Relaxed structures from a DFT study of C at the Σ9 (114)[1-10] symmetric tilt grain boundary in fcc Cu

They can include metastable forms and reference structures, such as a clean host or a free molecule. Learned potentials proposed many of the starting structures, and made any amorphous part.

A slab (CCu216), relaxed in r2SCAN with the first 32 atoms held:
217
Lattice="10.1135 0 0 5.0567 10.727 0 0 0 35.8" pbc="T T F"
Cu 0.633 1.252 16.306
Cu 3.161 1.252 16.306
Cu 5.69 1.252 16.306
Cu 8.218 1.252 16.306
Cu 4.426 5.955 16.878
Cu 6.954 5.955 16.878
Cu 9.482 5.955 16.878
Cu 12.01 5.955 16.878
Cu 6.954 10.02 17.302
Cu 9.482 10.02 17.302
Cu 12.01 10.02 17.302
Cu 14.539 10.02 17.302
Cu 1.897 2.639 17.849
Cu 4.426 2.639 17.849
Cu 6.954 2.639 17.849
Cu 9.482 2.639 17.849
Cu 5.69 8.003 17.95
Cu 8.218 8.003 17.95
Cu 10.746 8.003 17.95
Cu 13.274 8.003 17.95
Cu 3.161 4.656 18.496
Cu 5.69 4.656 18.496
Cu 8.218 4.656 18.496
Cu 10.746 4.656 18.496
Cu 0.633 0.592 18.92
Cu 3.161 0.592 18.92
Cu 5.69 0.592 18.92
Cu 8.218 0.592 18.92
Cu 4.426 6.616 19.492
Cu 6.954 6.616 19.492
Cu 9.482 6.616 19.492
Cu 12.01 6.616 19.492
Cu 5.681 8.278 6.501
Cu 8.21 8.278 6.501
Cu 10.738 8.278 6.501
Cu 13.266 8.278 6.501
Cu 4.418 6.105 6.95
Cu 9.474 6.105 6.95
Cu 6.946 6.106 6.95
Cu 12.003 6.105 6.95
Cu 6.946 10.294 7.476
Cu 9.473 10.294 7.476
Cu 12.002 10.295 7.476
Cu 14.531 10.294 7.476
Cu 3.153 4.061 7.904
Cu 5.681 4.061 7.905
Cu 8.209 4.061 7.905
Cu 10.738 4.061 7.904
Cu 4.417 8.009 8.541
Cu 6.945 8.009 8.541
Cu 9.474 8.009 8.541
Cu 12.002 8.009 8.541
Cu 3.152 1.515 8.58
Cu 5.681 1.516 8.58
Cu 8.209 1.516 8.58
Cu 10.737 1.515 8.58
Cu 4.416 5.664 9.337
Cu 6.944 5.664 9.338
Cu 9.473 5.664 9.337
Cu 12.001 5.664 9.337
Cu 5.683 9.897 9.59
Cu 8.21 9.897 9.59
Cu 10.739 9.897 9.59
Cu 13.268 9.897 9.59
Cu 1.889 3.264 9.945
Cu 4.417 3.264 9.946
Cu 6.945 3.265 9.947
Cu 9.474 3.264 9.946
Cu 5.682 7.437 10.585
Cu 8.21 7.438 10.585
Cu 10.739 7.437 10.585
Cu 13.267 7.437 10.585
Cu 1.893 0.964 10.775
Cu 4.421 0.964 10.775
Cu 6.949 0.965 10.775
Cu 9.478 0.964 10.775
Cu 3.155 5.005 11.399
Cu 5.683 5.005 11.399
Cu 8.211 5.005 11.399
Cu 10.739 5.005 11.399
Cu 4.422 9.294 11.661
Cu 6.95 9.294 11.662
Cu 9.479 9.294 11.661
Cu 12.007 9.294 11.661
Cu 3.159 2.7 12.143
Cu 5.688 2.7 12.144
Cu 8.216 2.7 12.144
Cu 10.745 2.7 12.143
Cu 4.423 6.78 12.631
Cu 6.951 6.78 12.631
Cu 9.48 6.78 12.631
Cu 12.008 6.779 12.632
Cu 0.633 0.368 12.876
Cu 3.161 0.368 12.876
Cu 5.69 0.369 12.876
Cu 8.218 0.369 12.875
Cu 4.425 4.417 13.567
Cu 6.953 4.417 13.566
Cu 9.482 4.417 13.567
Cu 12.01 4.417 13.566
Cu 5.69 8.623 13.689
Cu 8.219 8.623 13.689
Cu 10.747 8.623 13.688
Cu 13.275 8.623 13.688
Cu 1.899 2.12 14.314
Cu 4.427 2.12 14.314
Cu 6.956 2.12 14.315
Cu 9.484 2.12 14.314
Cu 3.162 6.211 14.732
Cu 5.69 6.211 14.73
Cu 8.218 6.211 14.73
Cu 10.746 6.211 14.732
Cu 6.956 10.402 14.882
Cu 9.485 10.402 14.882
Cu 12.013 10.403 14.881
Cu 14.541 10.402 14.883
Cu 4.425 8.118 15.766
Cu 6.954 8.118 15.766
Cu 9.482 8.119 15.766
Cu 12.01 8.119 15.766
Cu 3.16 3.864 15.871
Cu 5.688 3.863 15.871
Cu 8.216 3.863 15.87
Cu 10.745 3.863 15.87
Cu 4.424 9.228 19.923
Cu 6.954 9.225 19.928
Cu 9.483 9.228 19.923
Cu 12.01 9.226 19.929
Cu 3.16 2.756 20.034
Cu 5.689 2.756 20.033
Cu 8.219 2.757 20.033
Cu 10.747 2.756 20.035
Cu 3.162 5.04 20.918
Cu 5.691 5.04 20.915
Cu 8.222 5.039 20.916
Cu 10.75 5.04 20.919
Cu 1.897 0.848 21.068
Cu 4.425 0.848 21.067
Cu 6.953 0.846 21.059
Cu 9.483 0.848 21.066
Cu 5.689 7.483 21.484
Cu 8.221 7.482 21.485
Cu 10.747 7.484 21.485
Cu 13.276 7.485 21.484
Cu 1.898 3.26 22.119
Cu 4.425 3.261 22.115
Cu 6.953 3.262 22.11
Cu 9.483 3.262 22.115
Cu 5.687 9.778 22.228
Cu 8.218 9.778 22.227
Cu 10.745 9.781 22.231
Cu 13.274 9.781 22.231
Cu 4.424 5.733 22.926
Cu 6.954 5.735 22.919
Cu 9.483 5.734 22.925
Cu 12.011 5.734 22.928
Cu 3.164 1.409 23.165
Cu 5.694 1.414 23.158
Cu 8.21 1.415 23.157
Cu 10.738 1.409 23.164
Cu 4.425 8.067 23.655
Cu 6.952 8.061 23.653
Cu 9.48 8.067 23.655
Cu 12.009 8.069 23.651
Cu 3.162 3.94 24.149
Cu 5.693 3.94 24.139
Cu 8.209 3.938 24.137
Cu 10.738 3.939 24.148
Cu 6.947 10.362 24.393
Cu 9.479 10.372 24.41
Cu 12.006 10.374 24.404
Cu 14.532 10.372 24.409
Cu 3.161 6.336 25.027
Cu 5.688 6.332 25.025
Cu 8.211 6.332 25.024
Cu 10.74 6.336 25.027
Cu 1.891 2.088 25.167
Cu 4.442 2.081 25.197
Cu 6.947 2.074 25.216
Cu 9.454 2.078 25.197
Cu 10.744 8.634 25.85
Cu 5.677 8.631 25.855
Cu 8.217 8.632 25.855
Cu 13.264 8.632 25.85
Cu 4.425 4.54 26.217
Cu 6.949 4.545 26.218
Cu 9.471 4.541 26.217
Cu 12.004 4.555 26.218
Cu 0.609 0.301 26.458
Cu 3.17 0.302 26.457
Cu 5.684 0.3 26.48
Cu 8.208 0.299 26.48
Cu 3.186 2.663 27.228
Cu 10.707 2.663 27.229
Cu 4.419 6.879 27.218
Cu 6.947 6.905 27.235
Cu 9.475 6.88 27.221
Cu 12.004 6.888 27.228
Cu 5.691 2.649 27.268
Cu 8.202 2.648 27.269
C 1.891 1.161 27.837
Cu 6.946 9.414 27.891
Cu 9.513 9.38 27.913
Cu 12.003 9.415 27.91
Cu 14.492 9.378 27.913
Cu 3.15 4.928 28.341
Cu 5.683 4.946 28.329
Cu 8.21 4.945 28.329
Cu 10.744 4.927 28.342
Cu 5.739 0.738 28.885
Cu 8.157 0.738 28.885
Cu 0.422 0.692 28.952
Cu 3.36 0.693 28.95
Cu 1.89 2.88 29.257
Cu 6.947 2.935 29.32
Cu 9.438 2.949 29.325
Cu 4.456 2.951 29.325
